Relaxed structures: NaTaO3/LaAl0.5Y0.5O3 on SrTiO3(001)

Each layer is strained to the substrate's lattice, and an alloy is one ordered cell. In a superlattice, the layers' middles were held while the interfaces relaxed.

Bulk LaAl0.5Y0.5O3, strained in its (001) plane, started from a⁻a⁻c⁻ tilts (LaAl0.5Y0.5O3), relaxed in r2SCAN:
{"group": "P-1", "cell": {"a": 5.524, "b": 5.524, "c": 5.631, "alpha": 117.38, "beta": 119.36, "gamma": 90.0}, "sites": [["Al", "1a", 0, 0, 0], ["La", "2i", 0.2547, 0.7723, 0.5095], ["O", "2i", 0.1777, 0.1707, 0.8858], ["O", "2i", 0.234, 0.3305, 0.4681], ["O", "2i", 0.2921, 0.8296, 0.1139], ["Y", "1e", 0.5, 0.5, 0]]}

A superlattice of the two layers (6 Al, 11 La, 13 Na, 72 O, 13 Ta and 5 Y atoms), relaxed in r2SCAN:
120
Lattice="5.524 0 0 0 5.524 0 0.5985 0 48.1019" pbc="T T T"
Al 0.045 5.492 0.007
O 4.152 1.307 0.403
O 4.231 4.089 0.396
O 0.416 0.012 1.926
La 5.525 2.677 1.977
La 2.836 5.41 2.013
O 2.416 2.808 2.055
O 3.844 1.222 3.739
O 4.353 3.799 3.714
Y 0.075 0.014 4.123
Al 2.888 2.764 4.147
O 1.366 1.735 4.511
O 1.857 4.297 4.473
O 3.388 2.662 6.087
La 2.833 0.175 6.177
La 0.236 2.945 6.249
O 5.195 5.414 6.35
O 1.235 1.522 7.912
O 1.693 4.464 7.896
Al 0.218 0 8.32
Y 2.98 2.762 8.32
O 4.267 1.06 8.745
O 4.724 4.002 8.729
O 0.759 0.105 10.269
La 0.196 2.58 10.371
La 3.11 5.342 10.43
O 2.547 2.867 10.532
O 4.106 1.24 12.072
O 4.563 3.822 12.056
Y 0.326 0 12.481
Al 3.088 2.762 12.481
O 1.614 1.702 12.905
O 2.071 4.284 12.89
O 3.63 2.657 14.429
La 3.067 0.182 14.532
La 0.457 2.944 14.59
O 5.418 5.419 14.692
O 1.449 1.524 16.231
O 1.906 4.465 16.196
Y 3.199 2.77 16.623
Al 0.431 5.523 16.637
O 4.941 4.001 17.036
O 4.476 1.058 17.059
O 0.967 0.092 18.568
La 0.409 2.577 18.683
O 2.785 2.88 18.808
La 3.318 5.365 18.761
O 4.353 1.282 20.336
O 4.774 3.794 20.438
Al 3.253 2.753 20.669
Y 0.546 5.51 20.78
O 1.8 1.706 21.075
O 2.227 4.209 21.163
Na 3.296 0.161 22.632
La 0.689 2.904 22.689
O 3.777 2.598 22.937
O 5.658 5.469 22.982
O 2.123 4.257 24.483
O 1.76 1.558 24.552
Ta 3.41 2.746 24.812
Ta 0.582 0.009 24.867
O 4.971 3.882 25.105
O 4.545 1.156 25.213
O 1.022 0.024 26.786
Na 0.594 2.633 26.838
O 2.966 2.852 26.776
Na 3.379 5.378 26.85
O 4.584 1.212 28.425
O 4.913 3.974 28.435
Ta 3.358 2.748 28.701
Ta 0.602 5.506 28.726
O 1.808 1.547 28.977
O 2.157 4.311 29.008
O 3.746 2.687 30.643
O 5.732 5.459 30.646
Na 3.339 0.115 30.666
Na 0.621 2.869 30.659
O 1.803 1.556 32.311
O 2.156 4.318 32.311
Ta 0.599 0 32.581
Ta 3.361 2.762 32.581
O 4.565 1.206 32.852
O 4.918 3.968 32.852
O 0.977 0.065 34.522
Na 0.576 2.646 34.522
O 2.982 2.827 34.522
Na 3.383 5.408 34.522
O 4.565 1.206 36.191
O 4.918 3.968 36.191
Ta 0.599 0 36.462
Ta 3.361 2.762 36.462
O 1.803 1.556 36.733
O 2.156 4.318 36.733
Na 3.338 0.116 38.402
O 3.739 2.697 38.402
Na 0.621 2.878 38.402
O 5.744 5.459 38.402
O 1.803 1.559 40.097
O 2.163 4.316 40.098
Ta 3.366 2.763 40.326
Ta 0.599 0.001 40.399
O 4.554 1.198 40.617
O 4.923 3.953 40.618
O 0.941 0.059 42.32
Na 0.584 2.645 42.315
O 3.008 2.818 42.306
Na 3.376 5.422 42.315
O 4.56 1.189 44.033
O 4.932 3.952 44.03
Ta 3.363 2.754 44.202
Ta 0.597 5.517 44.37
O 1.813 1.56 44.527
O 2.176 4.31 44.524
Na 3.355 0.045 46.21
O 3.755 2.708 46.21
Na 0.63 2.848 46.208
O 5.823 5.469 46.263
O 1.967 1.375 47.993
O 2.036 4.163 47.986
Ta 3.343 2.728 48.062
